Relaxed structures: V6Mo

In V6Mo, a fraction x of the Mo atoms was replaced by W. Every composition used one cell of 14 atoms with 2 of these sites, and the atoms and the lattice relaxed.

V6Mo (P-1), relaxed in r2SCAN (VASP):
{"group": "P-1", "cell": {"a": 4.229, "b": 4.976, "c": 5.034, "alpha": 95.83, "beta": 90.1, "gamma": 115.13}, "sites": [["Mo", "1a", 0, 0, 0], ["V", "2i", 0.1436, 0.287, 0.5789], ["V", "2i", 0.2801, 0.56, 0.1464], ["V", "2i", 0.4283, 0.8566, 0.7105]]}

V6Mo (P-1), relaxed in PBEsol (VASP):
{"group": "P-1", "cell": {"a": 4.204, "b": 4.93, "c": 4.988, "alpha": 84.15, "beta": 89.95, "gamma": 64.79}, "sites": [["Mo", "1a", 0, 0, 0], ["V", "2i", 0.1438, 0.7122, 0.5776], ["V", "2i", 0.2813, 0.4377, 0.1461], ["V", "2i", 0.4282, 0.1436, 0.7103]]}

V12MoW (P-1), relaxed in PBEsol (VASP):
{"group": "P-1", "cell": {"a": 4.944, "b": 6.521, "c": 6.522, "alpha": 99.67, "beta": 101.46, "gamma": 110.53}, "sites": [["Mo", "1g", 0, 0.5, 0.5], ["V", "2i", 0.1431, 0.9298, 0.6398], ["V", "2i", 0.145, 0.4322, 0.1422], ["V", "2i", 0.2877, 0.3593, 0.7843], ["V", "2i", 0.2888, 0.8602, 0.2844], ["V", "2i", 0.4322, 0.7857, 0.9326], ["V", "2i", 0.4367, 0.2858, 0.4307], ["W", "1a", 0, 0, 0]]}

V6W (P-1), relaxed in r2SCAN (VASP):
{"group": "P-1", "cell": {"a": 4.249, "b": 4.991, "c": 5.017, "alpha": 95.5, "beta": 90.08, "gamma": 115.13}, "sites": [["V", "2i", 0.1441, 0.2881, 0.5739], ["V", "2i", 0.2836, 0.5672, 0.1458], ["V", "2i", 0.4278, 0.8557, 0.7098], ["W", "1a", 0, 0, 0]]}

V6W (P-1), relaxed in PBEsol (VASP):
{"group": "P-1", "cell": {"a": 4.212, "b": 4.949, "c": 4.982, "alpha": 84.37, "beta": 89.99, "gamma": 64.87}, "sites": [["V", "2i", 0.1443, 0.7114, 0.5732], ["V", "2i", 0.2845, 0.4311, 0.1456], ["V", "2i", 0.4277, 0.1445, 0.7095], ["W", "1a", 0, 0, 0]]}
